Relaxed structures from a DFT study of one Y atom on free-standing monolayer 1H-TaS2 with one Ta vacancy

They can include metastable forms and reference structures, such as a clean host or a free molecule. Learned potentials proposed many of the starting structures, and made any amorphous part.

A slab (S32Ta15Y), relaxed in rev-vdW-DF2:
48
Lattice="13.3021 0 0 -6.6511 11.52 0 0 0 17" pbc="T T F"
S 4.78 10.442 6.057
S 6.625 1.906 6.308
S 10 1.946 6.323
S -1.658 4.821 6.332
S 4.956 4.787 6.307
S 8.322 4.812 6.275
S 3.317 7.631 6.284
S -3.311 7.676 6.334
S 6.681 7.695 6.325
S 1.612 10.577 6.283
S 1.669 4.74 6.358
S -0.012 7.672 6.373
S -1.718 10.6 6.359
S 3.238 1.871 6.534
S -0.038 1.812 6.572
S -5.106 10.583 6.571
Ta 8.265 2.917 7.849
Ta 1.73 8.68 7.846
Ta 4.971 8.759 7.8
Ta 3.436 11.441 7.792
Ta -1.625 2.921 7.891
Ta 5.05 2.922 7.905
Ta 0.031 5.712 7.916
Ta 6.65 5.701 7.85
Ta 9.952 5.746 7.87
Ta 3.31 5.774 7.879
Ta -4.938 8.655 7.893
Ta -1.693 8.69 7.913
Ta 0.003 11.5 7.876
Ta 1.549 2.935 8.015
Ta -3.345 11.397 8.014
S 9.981 1.896 9.368
S 8.313 4.804 9.442
S 0.033 7.701 9.401
S 3.379 7.709 9.401
S 6.63 7.7 9.373
S 1.713 10.596 9.396
S 5.048 10.597 9.361
S 3.361 1.943 9.542
S 6.687 1.913 9.453
S 4.994 4.835 9.459
S -1.693 4.866 9.458
S 1.709 4.893 9.524
S -3.287 7.625 9.458
S -1.564 10.558 9.518
S -0.115 2.271 9.788
S -4.748 10.29 9.791
Y 1.541 0.894 10.943

A slab (S32Ta15Y), relaxed in rev-vdW-DF2:
48
Lattice="13.3021 0 0 -6.6511 11.52 0 0 0 17" pbc="T T F"
S -1.678 4.819 6.842
S -3.321 7.666 6.837
S 3.303 1.907 6.939
S 6.654 1.92 6.856
S 9.999 1.909 6.935
S 4.99 4.806 6.863
S 8.328 4.81 6.862
S 1.648 4.852 6.88
S 0.01 7.692 6.869
S 3.297 7.665 6.868
S 6.653 7.713 6.934
S -1.629 10.527 6.878
S 1.628 10.544 6.869
S 0 2.016 6.978
S -4.91 10.518 6.973
S 4.894 10.508 6.982
Ta 6.654 0.029 8.435
Ta 5.046 2.911 8.439
Ta 8.264 2.927 8.442
Ta 3.355 5.75 8.438
Ta 6.67 5.709 8.443
Ta -3.293 5.786 8.433
Ta -0.072 5.784 8.438
Ta -1.687 8.565 8.438
Ta 1.642 8.62 8.439
Ta -1.682 2.996 8.477
Ta 1.669 2.986 8.474
Ta -4.896 8.576 8.477
Ta 4.922 8.562 8.482
Ta -3.235 11.466 8.473
Ta 3.227 11.495 8.478
Y 6.643 11.517 8.816
S 3.316 1.914 9.991
S 6.653 1.914 10.022
S 9.987 1.918 10.004
S 4.985 4.806 10.018
S 8.334 4.811 10.019
S 1.654 4.894 10.009
S 3.262 7.636 10.029
S 0.007 7.689 10.003
S 6.656 7.695 10.008
S -1.589 10.51 10.009
S 1.586 10.529 10.025
S -1.688 4.861 10.051
S -3.288 7.636 10.056
S 0.009 2.224 10.159
S -4.724 10.419 10.163
S 4.715 10.407 10.16

A slab (S32Ta15Y), relaxed in rev-vdW-DF2:
48
Lattice="13.3021 0 0 -6.6511 11.52 0 0 0 17" pbc="T T F"
S 6.648 1.916 6.29
S -1.681 4.797 6.296
S 1.679 4.788 6.293
S 4.979 4.801 6.291
S 8.314 4.802 6.286
S -3.342 7.667 6.299
S -0.003 7.677 6.336
S 3.338 7.664 6.29
S -1.668 10.588 6.295
S 1.652 10.583 6.29
S 3.291 1.902 6.376
S 10.002 1.908 6.362
S 6.651 7.712 6.365
S 4.993 10.568 6.414
S -0.005 1.893 6.46
S -5.018 10.575 6.452
Ta -1.604 2.914 7.884
Ta 1.602 2.921 7.894
Ta 5.026 2.904 7.868
Ta 8.264 2.906 7.863
Ta 0.009 5.708 7.861
Ta 6.646 5.71 7.862
Ta 3.322 5.758 7.853
Ta 9.971 5.752 7.851
Ta -4.926 8.686 7.882
Ta -1.711 8.679 7.86
Ta 1.711 8.669 7.855
Ta 4.92 8.685 7.873
Ta -3.331 11.446 7.894
Ta 3.334 11.444 7.873
Ta -0.001 11.516 7.852
S 3.302 1.909 9.421
S 6.652 1.909 9.439
S 9.993 1.907 9.406
S 4.975 4.809 9.439
S 8.319 4.806 9.438
S -1.689 4.856 9.435
S 1.69 4.854 9.446
S -3.294 7.63 9.431
S 3.297 7.636 9.431
S 0.002 7.681 9.367
S 6.647 7.709 9.403
S -1.604 10.561 9.442
S 1.608 10.56 9.431
S -0.006 2.285 9.716
S -4.672 10.374 9.723
S 4.682 10.386 9.698
Y 0.004 0.004 10.714

A slab (S32Ta15, net moment 0.6 μB), relaxed in rev-vdW-DF2:
47
Lattice="13.3021 0 0 -6.6511 11.52 0 0 0 17" pbc="T T F"
S 4.763 10.43 6.653
S 6.607 1.914 6.946
S 9.956 1.949 6.883
S -0.027 1.972 6.895
S -1.706 4.849 6.941
S 4.983 4.782 6.937
S 8.322 4.837 6.94
S 3.306 7.631 6.899
S 1.564 10.568 6.889
S 1.658 4.755 6.961
S -3.355 7.684 6.996
S -0.032 7.676 7.005
S 6.676 7.708 6.972
S -1.739 10.584 7.013
S 3.274 1.875 7.089
S -5.04 10.582 7.054
Ta 3.427 11.431 8.342
Ta -1.552 2.853 8.405
Ta 4.957 8.744 8.45
Ta 8.285 2.903 8.467
Ta 0.009 5.683 8.513
Ta -3.313 5.769 8.547
Ta 3.323 5.757 8.483
Ta 6.632 5.75 8.506
Ta 1.73 8.677 8.464
Ta -4.96 8.762 8.545
Ta -0.004 11.509 8.51
Ta 1.574 2.861 8.623
Ta 4.984 2.904 8.553
Ta -1.716 8.679 8.551
Ta -3.423 11.437 8.673
S 10.011 1.882 9.922
S 5.047 10.59 9.933
S 0.036 7.682 10.015
S 3.359 7.686 10.021
S 6.625 7.718 10.028
S 1.729 10.589 9.999
S 3.334 1.938 10.15
S 6.68 1.914 10.075
S 0.024 1.998 10.146
S -1.661 4.768 10.062
S 4.982 4.83 10.093
S 8.312 4.794 10.074
S 1.704 4.851 10.096
S -3.315 7.65 10.114
S -1.577 10.571 10.131
S -4.779 10.44 10.347
